Relaxed structures from a DFT study of an O vacancy near the interface of amorphous Al2O3 on amorphous SiO2

They can include metastable forms and reference structures, such as a clean host or a free molecule. Learned potentials proposed many of the starting structures, and made any amorphous part.

A periodic cell (Al52O147Si35), relaxed in r2SCAN:
234
Lattice="11 0 0 0 11 0 0 0 24.3453" pbc="T T T"
Al 2.378 8.384 0.042
Al 5.366 0.981 0.118
Al 2.516 2.889 0.144
O 2.864 6.352 0.181
Si 7.057 7.342 0.284
O 1.048 1.947 0.373
O 4.176 8.711 0.377
O 4.085 2.136 0.466
Si 8.799 5.099 0.482
O 2.345 10.287 0.583
Al 0.841 0.207 0.748
Al 5.802 4.7 0.734
Al 10.516 2.779 0.86
O 9.478 1.477 1.208
O 5.992 6.49 1.232
Al 9.804 7.718 1.235
O 7.528 4.339 1.259
O 8.036 8.252 1.273
Al 3.792 10.043 1.59
O 5.134 0.176 1.732
O 9.505 5.995 1.679
O 1.874 7.984 1.701
O 2.687 3.717 1.753
Al 2.398 6.303 1.92
Al 4.327 3.104 2.095
O 10.95 3.525 2.396
O 0.598 10.837 2.503
Al 8.518 1.227 2.582
O 10.513 8.485 2.591
O 7.482 10.822 2.793
O 1.203 5.524 2.927
Al 5.421 6.752 2.949
Al 7.407 9.074 2.852
Al 1.247 9.169 2.867
Al 10.376 5.138 2.995
O 7.096 2.276 3.089
Al 7.26 4.08 3.083
O 5.821 8.418 3.059
Al 5.902 0.882 3.242
Al 1.562 3.659 3.162
O 3.683 6.411 3.196
O 3.061 9.867 3.174
O 4.464 2.095 3.577
O 8.853 4.34 3.729
Al 0.332 0.862 3.914
O 1.676 1.975 3.874
O 6.327 5.472 3.885
O 9.605 1.345 3.984
O 8.41 8.371 4.093
O 10.214 6.245 4.345
Al 10.208 7.972 4.334
O 2.736 4.069 4.454
O 0.982 8.539 4.516
Al 3.87 10.255 4.678
O 5.537 10.855 4.668
Al 3.019 5.746 4.796
Al 3.183 2.341 4.957
Al 9.435 2.354 5.433
O 10.894 3.301 5.443
Al 9.19 5.162 5.372
O 0.255 10.888 5.454
O 3.011 0.525 5.577
O 3.573 8.776 5.616
O 4.419 5.684 5.811
Al 6.232 5.892 5.761
Al 7.899 8.182 5.799
O 8 6.343 5.941
Al 1.879 8.319 5.974
O 8.388 3.627 6.069
O 2.004 6.58 6.147
O 7.985 10.017 6.101
Al 6.511 0.013 6.209
O 6.118 7.685 6.177
O 9.846 8.31 6.197
Al 9.704 10.413 6.447
Al 1.614 0.149 6.572
O 6.572 1.647 6.609
O 3.552 2.939 6.674
O 9.503 1.215 6.76
O 10.319 5.467 6.763
Al 4.738 8.49 6.898
Al 0.022 3.914 7.049
O 6.113 4.568 7.026
Al 7.128 3.143 7.164
O 5.611 9.97 7.244
Al 4.351 4.527 7.264
O 1.702 9.513 7.345
Al 9.855 6.917 7.637
O 1.288 1.444 7.701
O 1.593 4.226 7.69
Al 1.872 5.94 7.88
Al 2.549 2.784 8.247
O 10.142 10.456 8.19
Al 10.529 1.294 8.342
O 3.587 5.872 8.335
O 10.156 3.096 8.387
O 0.49 6.977 8.471
O 8.771 8.108 8.524
O 4.002 8.742 8.527
O 8.721 5.686 8.751
O 7.38 3.28 8.963
O 4.27 3.598 8.971
Al 2.436 9.384 9.012
Al 5.718 9.606 8.992
Al 8.943 9.703 9.231
Al 9 4.038 9.344
O 7.332 10.391 9.312
Al 7.749 6.988 9.411
O 6.229 7.917 9.624
O 5.064 0.116 9.709
Al 5.848 3.642 9.833
O 1.941 2.716 9.935
O 2.44 10.856 9.969
Al 3.741 5.333 10.131
O 1.777 5.454 10.144
O 10.848 1.019 10.181
Al 0.7 6.881 10.253
O 1.912 8.213 10.314
O 5.635 5.285 10.393
Al 6.68 0.646 10.508
Al 1.594 1.232 10.82
O 9.521 9.862 10.844
O 8.305 1.226 10.92
O 9.805 4.154 10.889
O 5.923 2.403 11.107
O 7.792 6.743 11.145
O 4.018 6.864 11.129
Al 4.04 10.827 11.108
Si 9.66 0.409 11.209
Al 5.873 6.97 11.229
O 10.332 7.253 11.184
Al 1.526 3.952 11.259
Si 2.949 7.983 11.627
O 3.333 4.15 11.674
O 3.709 9.323 11.884
O 5.827 10.916 11.938
O 3.097 0.979 12.066
O 0.953 2.366 12.193
O 7.608 3.98 12.22
Si 9.068 7.074 12.151
Si 9.19 4.288 12.384
Si 6.449 2.965 12.597
O 0.914 4.965 12.576
O 10.195 0.618 12.72
O 2.007 7.38 12.773
O 6.03 7.77 12.791
O 9.273 5.749 13.05
O 8.601 8.249 13.152
Si 10.796 2.007 13.315
O 5.324 3.876 13.324
Si 3.717 4.027 13.272
O 9.741 3.195 13.406
Si 6.111 0.246 13.499
O 6.872 1.694 13.509
Si 1.647 5.982 13.56
Si 3.254 1.104 13.701
Si 7.102 8.415 13.802
O 3.128 2.691 14
O 3.078 5.309 14.035
O 6.916 10.021 14.123
O 4.669 0.499 14.183
O 2.142 0.208 14.442
O 0.681 6.396 14.764
O 0.173 1.751 14.855
O 7.05 7.723 15.262
Si 1.076 0.635 15.589
O 0.248 10.38 16.129
Si 10.983 6.522 16.198
O 9.801 5.436 16.442
O 10.343 7.996 16.413
O 1.856 1.308 16.808
Si 6.867 7.837 16.857
O 5.4 7.276 17.247
Si 10.684 9.344 17.236
O 1.14 6.288 17.291
O 7.075 9.416 17.308
O 8.141 1.186 17.586
O 7.806 6.732 17.574
O 1.713 3.744 17.657
Si 8.847 5.519 17.761
O 3.197 8.31 17.909
O 8.195 4.015 17.955
O 9.438 9.98 18.021
Si 1.878 2.219 18.119
Si 7.957 10.589 18.066
Si 1.863 5.234 18.256
O 3.422 5.68 18.28
Si 4.215 7.105 18.297
O 0.708 8.988 18.418
Si 8.007 2.516 18.579
O 3.305 2.006 18.859
O 9.76 6.055 18.997
Si 2.197 8.987 18.975
O 0.75 1.708 19.19
O 6.521 2.285 19.224
O 2.629 10.503 19.22
O 7.296 10.771 19.549
O 1.121 5.212 19.706
O 9.059 2.405 19.832
Si 3.332 0.768 19.908
O 4.706 7.274 19.85
Si 6.332 0.947 20.144
O 4.835 0.379 20.206
Si 10.679 5.71 20.287
O 2.316 8.113 20.336
Si 0.795 1.361 20.792
O 9.732 4.667 21.069
Si 3.64 7.513 21.059
O 10.954 0.067 21.242
O 2.379 1.183 21.178
Si 9.585 3.097 21.216
O 10.998 6.791 21.41
O 0.078 2.568 21.584
O 6.604 1.34 21.659
O 3.34 6.176 21.9
O 4.264 8.611 22.068
O 9.908 8.935 22.118
O 8.57 2.794 22.428
Si 10.095 10.481 22.505
Si -0.001 7.842 22.623
O 8.654 0.182 22.683
Si 7.712 1.48 22.809
O 1.505 8.345 22.924
O 2.489 4.06 23.257
Si 3.425 5.361 23.292
Si 5.04 9.121 23.358
O 5.151 10.69 23.364
O 6.426 8.293 23.526
O 4.966 4.955 23.603
O 7.96 6.179 23.929
O 10.822 10.522 23.927
O 10.475 7.342 24.07
O 6.912 1.686 24.195
O 9.884 4.109 24.273

A periodic cell (Al52O147Si35, charge +1, net moment 1 μB), relaxed in r2SCAN:
234
Lattice="11 0 0 0 11 0 0 0 24.3453" pbc="T T T"
Al 2.503 2.82 0.019
Al 5.454 1.01 0.059
O 0.938 2.026 0.224
O 3.842 8.949 0.24
O 3.087 6.056 0.342
Si 6.938 7.428 0.299
O 4.204 2.228 0.367
Si 8.627 5.119 0.485
Al 5.754 4.861 0.589
O 2.288 10.783 0.74
Al 10.484 2.851 0.82
Al 0.562 0.433 0.999
O 5.851 6.552 1.226
Al 9.784 7.704 1.188
O 8.007 8.273 1.241
O 9.775 1.326 1.338
O 7.341 4.372 1.292
O 1.767 8.195 1.517
O 9.386 5.995 1.647
Al 3.726 10.191 1.581
O 5.143 0.261 1.707
O 2.618 3.497 1.699
Al 2.36 6.532 1.824
Al 4.189 2.897 2.054
O 10.895 3.569 2.361
Al 8.586 1.206 2.616
O 10.485 8.438 2.576
O 1.17 5.582 2.706
O 0.522 10.839 2.688
O 7.51 10.83 2.77
Al 10.357 5.197 2.931
Al 7.425 9.077 2.851
Al 1.209 9.195 2.898
O 7.118 2.29 3.003
Al 5.334 6.813 2.967
O 5.83 8.449 3.038
Al 1.536 3.718 3.083
Al 7.263 4.099 3.123
Al 5.941 0.878 3.239
O 3.584 6.565 3.211
O 3.06 9.873 3.171
O 4.482 2.109 3.588
O 8.848 4.387 3.702
O 6.226 5.442 3.814
O 1.649 2.033 3.86
Al 0.314 0.922 4.06
O 9.566 1.36 4.065
O 8.41 8.365 4.088
O 10.263 6.227 4.337
Al 10.2 7.957 4.341
O 2.695 4.141 4.378
O 0.968 8.537 4.526
Al 3.859 10.275 4.681
O 5.539 10.857 4.65
Al 2.997 5.803 4.797
Al 3.127 2.395 4.952
Al 9.195 5.158 5.358
Al 9.397 2.313 5.547
O 10.892 3.195 5.516
O 0.238 10.901 5.544
O 2.978 0.552 5.558
O 3.567 8.797 5.622
Al 6.204 5.894 5.75
O 4.403 5.694 5.789
Al 7.891 8.171 5.796
O 7.968 6.324 5.853
O 8.366 3.637 6.049
Al 1.873 8.334 5.994
O 7.987 10.004 6.096
Al 6.52 0.012 6.204
O 1.996 6.596 6.165
O 6.108 7.687 6.171
O 9.83 8.277 6.203
O 6.589 1.664 6.53
Al 9.694 10.388 6.515
Al 1.627 0.156 6.623
O 3.516 2.976 6.637
O 10.308 5.452 6.75
O 9.444 1.179 6.86
Al 4.736 8.504 6.907
O 6.095 4.571 7
Al 0.018 3.905 7.082
Al 7.107 3.151 7.158
O 5.615 9.983 7.244
Al 4.337 4.533 7.256
O 1.713 9.515 7.365
O 1.292 1.451 7.737
O 1.589 4.234 7.703
Al 9.868 6.901 7.658
Al 1.877 5.941 7.913
O 10.174 10.423 8.241
Al 2.551 2.794 8.265
O 3.6 5.866 8.333
Al 10.533 1.282 8.398
O 10.146 3.09 8.409
O 0.489 6.971 8.48
O 8.79 8.1 8.541
O 4.009 8.752 8.532
O 8.71 5.671 8.726
O 4.267 3.56 8.936
O 7.358 3.275 8.951
Al 2.447 9.395 9.035
Al 5.734 9.608 8.997
Al 8.965 9.682 9.286
O 7.353 10.376 9.329
Al 8.981 4.029 9.358
Al 7.751 6.976 9.402
O 6.232 7.901 9.591
O 5.086 0.122 9.708
Al 5.825 3.622 9.834
O 1.938 2.73 9.948
O 2.457 10.877 9.968
Al 3.733 5.346 10.142
O 1.785 5.465 10.128
O 10.862 1.017 10.219
Al 0.701 6.889 10.268
O 1.908 8.224 10.318
O 5.616 5.272 10.377
Al 6.698 0.642 10.52
Al 1.611 1.244 10.843
O 8.321 1.235 10.922
O 9.799 4.162 10.893
O 9.529 9.869 10.898
O 5.927 2.396 11.113
O 7.782 6.719 11.131
O 4.013 6.878 11.111
Al 4.059 10.844 11.11
Si 9.669 0.419 11.25
Al 5.866 6.963 11.197
O 10.312 7.257 11.164
Al 1.527 3.962 11.265
Si 2.955 7.999 11.629
O 3.337 4.161 11.671
O 3.71 9.34 11.874
O 5.836 10.914 11.943
O 3.112 0.995 12.067
Si 9.055 7.072 12.14
O 0.965 2.384 12.21
O 7.614 3.971 12.225
Si 9.192 4.295 12.394
Si 6.456 2.957 12.606
O 0.916 4.998 12.557
O 6.004 7.797 12.728
O 10.199 0.645 12.759
O 2.014 7.397 12.774
O 9.271 5.759 13.049
O 8.576 8.253 13.125
Si 10.815 2.034 13.343
O 5.331 3.875 13.322
Si 3.725 4.035 13.272
O 9.758 3.22 13.427
Si 6.114 0.237 13.508
O 6.882 1.684 13.515
Si 1.656 5.997 13.556
Si 3.263 1.116 13.705
Si 7.072 8.397 13.763
O 3.135 2.701 14.004
O 3.084 5.318 14.027
O 6.895 9.994 14.132
O 4.674 0.506 14.188
O 2.149 0.219 14.437
O 0.693 6.408 14.76
O 0.215 1.794 14.882
O 6.985 7.605 15.168
Si 1.08 0.629 15.587
O 0.208 10.371 16.047
Si 0 6.481 16.198
O 9.806 5.394 16.387
O 10.403 7.96 16.481
Si 6.854 7.757 16.764
O 1.857 1.218 16.856
O 7.125 9.347 17.097
O 5.396 7.249 17.242
Si 10.716 9.363 17.213
O 1.149 6.189 17.281
O 8.091 1.141 17.531
O 7.797 6.664 17.491
Si 8.823 5.442 17.684
O 1.736 3.65 17.765
O 8.141 3.948 17.877
O 3.201 8.295 17.91
Si 7.932 10.512 17.918
O 9.438 9.966 17.976
Si 1.944 2.115 18.175
Si 1.886 5.175 18.273
O 3.437 5.641 18.265
Si 4.212 7.078 18.292
O 0.787 9.184 18.398
Si 8.067 2.455 18.544
O 3.401 1.917 18.863
O 9.727 5.939 18.943
Si 2.249 9.006 19
O 0.871 1.55 19.283
O 7.157 10.563 19.339
O 2.848 10.428 19.43
O 6.731 2.187 19.454
O 9.277 2.42 19.651
O 1.14 5.235 19.724
O 4.677 7.234 19.856
Si 3.463 0.785 20.023
Si 6.5 0.756 20.203
Si 10.668 5.699 20.231
O 2.259 8.036 20.303
O 4.948 0.54 20.49
Si 0.928 1.321 20.896
Si 3.603 7.512 21.05
Si 9.629 3.066 21.103
O 9.824 4.636 21.093
O 2.517 1.284 21.274
O 10.853 6.89 21.279
O 0.3 10.954 21.5
O 0.054 2.471 21.605
O 7.151 0.626 21.657
O 3.324 6.228 21.97
O 4.22 8.707 21.953
O 8.451 2.787 22.173
O 9.851 8.998 22.27
Si 10.924 7.792 22.588
Si 10.358 10.445 22.711
Si 7.935 1.399 22.806
O 1.434 8.306 22.889
O 9.223 0.486 23.134
O 2.497 4.007 23.153
Si 3.438 5.305 23.284
Si 4.853 9.223 23.308
O 5.067 10.787 23.301
O 5.008 4.833 23.435
O 6.229 8.391 23.621
O 7.756 6.187 23.943
O 10.388 7.211 24.01
O 7.032 1.644 24.124
O 0.137 10.184 24.161
O 9.595 4.021 24.265
Al 1.903 9.145 24.311

A periodic cell (Al52O147Si35, charge +1, net moment 1 μB), relaxed in r2SCAN:
234
Lattice="11 0 0 0 11 0 0 0 24.3453" pbc="T T T"
Al 2.369 8.442 0.028
Al 5.389 0.986 0.094
Al 2.492 2.891 0.102
O 2.875 6.358 0.185
Si 7.025 7.362 0.298
O 1.045 1.939 0.372
O 4.099 2.16 0.429
O 4.178 8.728 0.39
Al 5.98 4.817 0.506
Si 8.788 5.079 0.509
O 2.366 10.325 0.57
Al 0.839 0.202 0.767
Al 10.512 2.766 0.864
O 9.467 1.476 1.218
O 5.933 6.491 1.222
Al 9.804 7.723 1.229
O 7.502 4.3 1.309
O 8.024 8.239 1.268
Al 3.797 10.057 1.599
O 5.125 0.222 1.728
O 2.701 3.697 1.737
O 9.466 5.998 1.687
O 1.869 8.021 1.684
Al 2.397 6.35 1.916
Al 4.235 2.943 2.076
O 10.956 3.527 2.384
O 0.605 10.836 2.519
Al 8.523 1.225 2.598
O 10.518 8.472 2.591
O 7.478 10.821 2.795
O 1.199 5.527 2.869
Al 7.414 9.07 2.871
Al 1.247 9.172 2.889
Al 10.388 5.147 2.988
Al 5.4 6.748 2.963
O 5.83 8.405 3.045
O 7.077 2.281 3.08
Al 7.309 4.066 3.141
Al 1.561 3.671 3.154
O 3.669 6.413 3.202
O 3.071 9.871 3.18
Al 5.917 0.863 3.26
O 4.47 2.092 3.589
O 8.893 4.338 3.729
O 6.288 5.412 3.832
Al 0.337 0.867 3.93
O 1.684 1.982 3.855
O 9.606 1.353 3.994
O 8.421 8.363 4.092
O 10.246 6.236 4.348
O 2.724 4.08 4.446
Al 10.218 7.963 4.351
O 0.991 8.53 4.529
Al 3.865 10.249 4.701
O 5.535 10.84 4.67
Al 3.014 5.75 4.828
Al 3.162 2.352 4.981
Al 9.219 5.153 5.383
Al 9.449 2.345 5.463
O 10.904 3.299 5.457
O 0.256 10.89 5.461
O 3 0.53 5.576
O 3.577 8.766 5.629
O 4.432 5.673 5.803
Al 6.233 5.879 5.772
Al 7.907 8.169 5.807
O 7.99 6.322 5.876
O 8.384 3.621 6.048
Al 1.881 8.31 6.002
O 7.993 10.009 6.091
Al 6.521 0.004 6.218
O 2.013 6.574 6.179
O 6.124 7.673 6.185
O 9.844 8.292 6.202
Al 9.705 10.409 6.467
Al 1.612 0.148 6.59
O 6.582 1.648 6.571
O 3.556 2.942 6.67
O 9.502 1.208 6.781
O 10.319 5.467 6.778
Al 4.744 8.48 6.92
O 6.121 4.558 7.021
Al 0.042 3.92 7.066
Al 7.136 3.133 7.163
O 5.619 9.963 7.248
Al 4.361 4.522 7.276
O 1.706 9.516 7.356
O 1.292 1.452 7.704
O 1.615 4.228 7.694
Al 9.873 6.916 7.672
Al 1.893 5.935 7.951
O 10.155 10.452 8.202
Al 2.564 2.782 8.262
O 3.626 5.876 8.338
Al 10.539 1.296 8.364
O 10.16 3.101 8.387
O 0.498 6.988 8.489
O 8.775 8.115 8.528
O 4.004 8.752 8.537
O 8.716 5.692 8.746
O 7.386 3.277 8.957
O 4.284 3.584 8.962
Al 2.443 9.399 9.031
Al 5.726 9.618 9.005
Al 9.002 4.043 9.348
Al 8.951 9.706 9.25
O 7.343 10.402 9.314
Al 7.749 6.995 9.417
O 6.232 7.926 9.621
O 5.076 0.133 9.71
Al 5.856 3.646 9.836
O 1.945 2.726 9.94
O 2.45 10.879 9.97
Al 3.763 5.349 10.145
O 1.796 5.472 10.103
O 10.859 1.027 10.192
Al 0.708 6.898 10.278
O 1.921 8.227 10.325
O 5.645 5.294 10.387
Al 6.691 0.661 10.514
Al 1.603 1.246 10.84
O 8.317 1.243 10.919
O 9.815 4.173 10.886
O 9.526 9.876 10.861
O 5.929 2.415 11.111
O 7.793 6.756 11.148
O 4.027 6.876 11.137
Al 4.055 10.852 11.117
Si 9.667 0.424 11.223
Al 5.882 6.986 11.236
O 10.326 7.275 11.181
Al 1.532 3.968 11.252
Si 2.965 8.004 11.636
O 3.336 4.172 11.668
O 3.731 9.341 11.875
O 5.835 10.939 11.944
O 3.095 0.987 12.08
O 0.96 2.395 12.199
O 7.615 3.995 12.208
Si 9.069 7.093 12.157
Si 9.196 4.307 12.383
O 0.917 5.022 12.531
Si 6.455 2.986 12.6
O 10.207 0.64 12.729
O 2.018 7.414 12.783
O 6.033 7.799 12.786
O 9.277 5.766 13.05
O 8.602 8.268 13.155
Si 10.804 2.032 13.324
O 5.33 3.907 13.316
Si 3.722 4.049 13.271
O 9.749 3.22 13.408
Si 6.12 0.27 13.506
O 6.878 1.72 13.515
Si 1.645 6.01 13.551
Si 3.261 1.123 13.717
Si 7.103 8.438 13.802
O 3.139 2.712 14
O 3.068 5.325 14.028
O 6.927 10.044 14.126
O 4.678 0.519 14.189
O 2.155 0.237 14.475
O 0.664 6.411 14.745
O 0.182 1.779 14.863
O 7.036 7.737 15.255
Si 1.068 0.655 15.605
O 0.236 10.391 16.117
Si 10.963 6.538 16.178
O 9.778 5.452 16.416
O 10.323 8.011 16.406
Si 6.852 7.86 16.848
O 1.813 1.317 16.853
O 5.38 7.32 17.248
Si 10.668 9.36 17.225
O 1.123 6.304 17.27
O 7.066 9.437 17.295
O 8.12 1.205 17.582
O 7.78 6.744 17.563
O 1.708 3.768 17.677
Si 8.82 5.529 17.73
O 8.165 4.028 17.934
O 3.192 8.376 17.942
O 9.428 10.003 18.014
Si 1.86 2.245 18.149
Si 7.944 10.606 18.054
Si 1.854 5.27 18.245
O 3.408 5.731 18.276
Si 4.201 7.155 18.3
O 0.688 9.005 18.414
Si 7.984 2.535 18.569
O 3.292 2.025 18.877
O 9.738 6.055 18.967
Si 2.165 9.024 18.999
O 0.74 1.759 19.246
O 6.508 2.298 19.237
O 2.564 10.538 19.305
O 7.281 10.778 19.541
O 1.121 5.271 19.703
O 9.046 2.441 19.821
Si 3.314 0.803 19.941
O 4.688 7.307 19.864
Si 6.317 0.948 20.136
O 4.816 0.388 20.215
Si 10.666 5.751 20.253
O 2.28 8.13 20.353
Si 0.795 1.392 20.84
O 9.761 4.701 21.071
Si 3.607 7.528 21.053
O 2.388 1.261 21.224
Si 9.556 3.139 21.202
O 0.024 0.057 21.312
O 10.936 6.87 21.353
O 0.009 2.554 21.643
O 6.594 1.313 21.662
O 3.317 6.186 21.897
O 4.198 8.615 22.106
O 9.834 8.982 22.158
O 8.478 2.91 22.385
Si 10.103 10.515 22.546
Si 10.911 7.852 22.613
O 8.714 0.313 22.715
Si 7.702 1.555 22.788
O 1.411 8.329 22.977
O 2.412 4.083 23.248
Si 3.362 5.37 23.279
Si 5.028 9.122 23.356
O 5.183 10.685 23.365
O 6.409 8.273 23.509
O 4.895 4.879 23.574
O 7.787 6.057 23.969
O 10.324 7.275 24.019
O 10.796 10.482 23.993
O 6.893 1.77 24.177
O 9.852 4.089 24.284

A periodic cell (Al52O147Si35, charge +2), relaxed in r2SCAN:
234
Lattice="11 0 0 0 11 0 0 0 24.3453" pbc="T T T"
Al 2.172 2.699 0.106
Al 6.059 3.755 0.073
Al 5.58 1.114 0.23
O 0.542 2.106 0.219
O 2.93 6.307 0.219
O 3.617 9.285 0.155
Si 6.726 7.483 0.41
Si 8.465 5.279 0.515
O 2.929 1.134 0.882
O 5.006 2.669 0.921
Al 10.188 3.005 0.862
Al 10.957 0.578 1.012
Al 9.607 7.793 1.189
O 7.238 4.391 1.282
O 5.67 6.715 1.317
O 7.856 8.368 1.311
O 9.409 1.472 1.375
Al 3.572 10.546 1.456
O 1.813 8.077 1.583
O 2.555 3.543 1.668
O 9.265 6.08 1.691
O 5.188 0.265 1.763
Al 2.365 6.422 1.979
Al 3.712 2.304 2.083
O 10.769 3.598 2.381
O 10.438 8.492 2.527
O 0.448 10.911 2.563
O 1.078 5.546 2.695
Al 8.444 1.282 2.817
Al 1.127 9.211 2.802
Al 10.256 5.247 2.94
O 7.435 10.876 2.913
Al 5.297 6.83 3.02
Al 7.309 9.107 2.959
O 2.935 10.042 3.007
O 7.023 2.357 3.116
Al 1.446 3.734 3.083
Al 7.171 4.17 3.144
O 3.547 6.488 3.297
O 5.755 8.463 3.303
Al 5.865 0.941 3.365
O 1.652 2.015 3.719
O 4.353 2.03 3.666
O 8.768 4.442 3.711
O 6.17 5.46 3.874
Al 0.316 0.929 4.061
O 9.575 1.384 4.106
O 8.394 8.384 4.107
O 10.223 6.265 4.342
Al 10.17 7.998 4.338
O 2.55 4.129 4.436
O 0.954 8.561 4.453
Al 3.77 10.29 4.594
O 5.449 10.863 4.7
Al 2.958 5.758 4.895
Al 3.046 2.395 4.996
Al 9.149 5.189 5.374
O 2.865 0.545 5.506
O 3.51 8.819 5.549
O 0.199 10.884 5.518
Al 9.426 2.28 5.629
O 10.974 3.065 5.56
O 4.372 5.644 5.841
Al 6.164 5.899 5.79
Al 7.85 8.175 5.819
O 7.939 6.342 5.898
Al 1.823 8.338 5.96
O 8.421 3.636 6.078
O 7.949 9.994 6.115
Al 6.486 0.011 6.218
O 1.971 6.612 6.198
O 6.062 7.684 6.204
O 9.837 8.304 6.197
O 6.626 1.678 6.446
Al 9.671 10.338 6.542
Al 1.573 0.137 6.629
O 3.499 2.939 6.652
O 10.315 5.433 6.722
O 9.42 1.13 6.91
Al 4.681 8.547 6.862
O 6.097 4.548 7.008
Al 0.031 3.888 7.085
Al 7.124 3.143 7.154
Al 4.336 4.489 7.298
O 1.682 9.5 7.345
O 5.572 10.001 7.251
O 1.596 4.224 7.709
Al 9.859 6.868 7.668
O 1.277 1.423 7.756
Al 1.875 5.929 7.974
Al 2.538 2.767 8.286
O 10.179 10.381 8.261
Al 10.523 1.254 8.428
O 10.148 3.072 8.407
O 3.6 5.824 8.366
O 0.463 6.951 8.493
O 8.766 8.078 8.52
O 3.97 8.735 8.496
O 8.711 5.648 8.721
O 7.36 3.251 8.947
O 4.272 3.501 8.934
Al 2.423 9.393 9.022
Al 5.715 9.578 8.992
Al 8.952 9.651 9.296
O 7.338 10.348 9.321
Al 8.984 4.006 9.364
Al 7.731 6.951 9.387
O 6.211 7.876 9.573
O 5.074 0.097 9.701
Al 5.823 3.601 9.834
O 1.912 2.722 9.958
O 2.443 10.875 9.961
O 1.764 5.463 10.125
O 10.847 0.995 10.237
Al 3.722 5.334 10.168
Al 0.682 6.89 10.283
O 1.895 8.22 10.3
O 5.602 5.25 10.376
Al 6.684 0.618 10.514
Al 1.595 1.233 10.856
O 8.305 1.216 10.914
O 9.812 4.149 10.894
O 9.504 9.848 10.91
O 5.912 2.379 11.109
O 7.765 6.708 11.118
O 4.004 6.874 11.105
Al 4.045 10.842 11.105
Al 5.853 6.953 11.182
O 10.289 7.255 11.165
Si 9.647 0.398 11.262
Al 1.493 3.954 11.27
Si 2.946 8 11.609
O 3.312 4.162 11.667
O 3.695 9.34 11.865
O 5.817 10.915 11.941
O 3.097 0.991 12.065
Si 9.032 7.064 12.137
O 0.943 2.373 12.222
O 7.606 3.961 12.187
Si 9.181 4.286 12.388
Si 6.445 2.957 12.593
O 0.896 4.994 12.565
O 1.992 7.393 12.736
O 5.985 7.819 12.692
O 10.17 0.633 12.771
O 9.249 5.75 13.044
O 8.557 8.244 13.122
Si 10.786 2.024 13.348
O 5.323 3.886 13.303
Si 3.716 4.042 13.266
O 9.73 3.211 13.428
Si 6.102 0.246 13.503
O 6.869 1.693 13.512
Si 1.647 6.007 13.54
Si 3.255 1.123 13.701
Si 7.046 8.412 13.734
O 3.13 2.709 13.999
O 3.073 5.328 14.018
O 6.892 10.005 14.117
O 4.663 0.51 14.188
O 2.137 0.235 14.441
O 0.695 6.472 14.734
O 0.179 1.791 14.89
O 6.919 7.618 15.136
Si 1.095 0.674 15.599
Si 0.02 6.54 16.175
O 0.273 10.423 16.157
O 9.826 5.449 16.34
O 10.426 8.013 16.503
Si 6.844 7.81 16.723
O 1.906 1.349 16.808
O 7.154 9.398 17.027
O 1.185 6.237 17.24
O 5.4 7.337 17.276
Si 10.729 9.396 17.273
O 7.793 6.716 17.434
O 8.11 1.183 17.483
Si 8.816 5.497 17.608
O 8.114 4.009 17.78
O 1.725 3.732 17.876
Si 7.935 10.556 17.868
O 3.198 8.343 17.973
O 9.434 10.005 18.009
Si 1.958 2.179 18.164
Si 1.894 5.278 18.297
O 3.456 5.708 18.319
Si 4.232 7.143 18.328
Si 8.08 2.523 18.453
O 0.76 9.175 18.496
O 3.405 1.948 18.867
O 9.706 5.992 18.878
Si 2.237 9.025 19.067
O 0.877 1.548 19.233
O 7.092 10.613 19.258
O 6.76 2.25 19.398
O 9.329 2.559 19.525
O 2.844 10.446 19.497
O 1.141 5.46 19.738
O 4.72 7.296 19.902
Si 3.447 0.828 20.033
Si 6.48 0.82 20.12
Si 10.636 5.878 20.182
O 2.281 8.043 20.37
O 4.944 0.627 20.509
Si 0.907 1.375 20.846
Si 9.689 3.21 20.962
O 9.884 4.77 21.067
Si 3.641 7.538 21.083
O 10.656 7.106 21.209
O 2.484 1.33 21.275
O 0.193 0.061 21.458
O 0.08 2.586 21.516
O 7.176 0.692 21.572
O 8.455 2.947 21.981
O 3.423 6.243 22.049
O 4.155 8.784 22.02
O 9.754 9.164 22.357
Si 7.94 1.59 22.617
Si 10.757 7.89 22.599
Si 10.319 10.606 22.734
O 1.314 8.232 22.902
O 9.152 0.68 23.158
O 2.64 3.915 23.325
Si 3.538 5.258 23.335
Si 4.817 9.428 23.308
O 5.149 10.982 23.38
O 5.087 4.849 23.555
O 6.081 8.527 23.733
O 6.895 2.119 23.83
O 7.643 6.353 23.984
O 10.234 7.287 24.016
O 0.123 10.412 24.142
O 9.395 4.166 24.233
Al 2.315 8.032 24.239
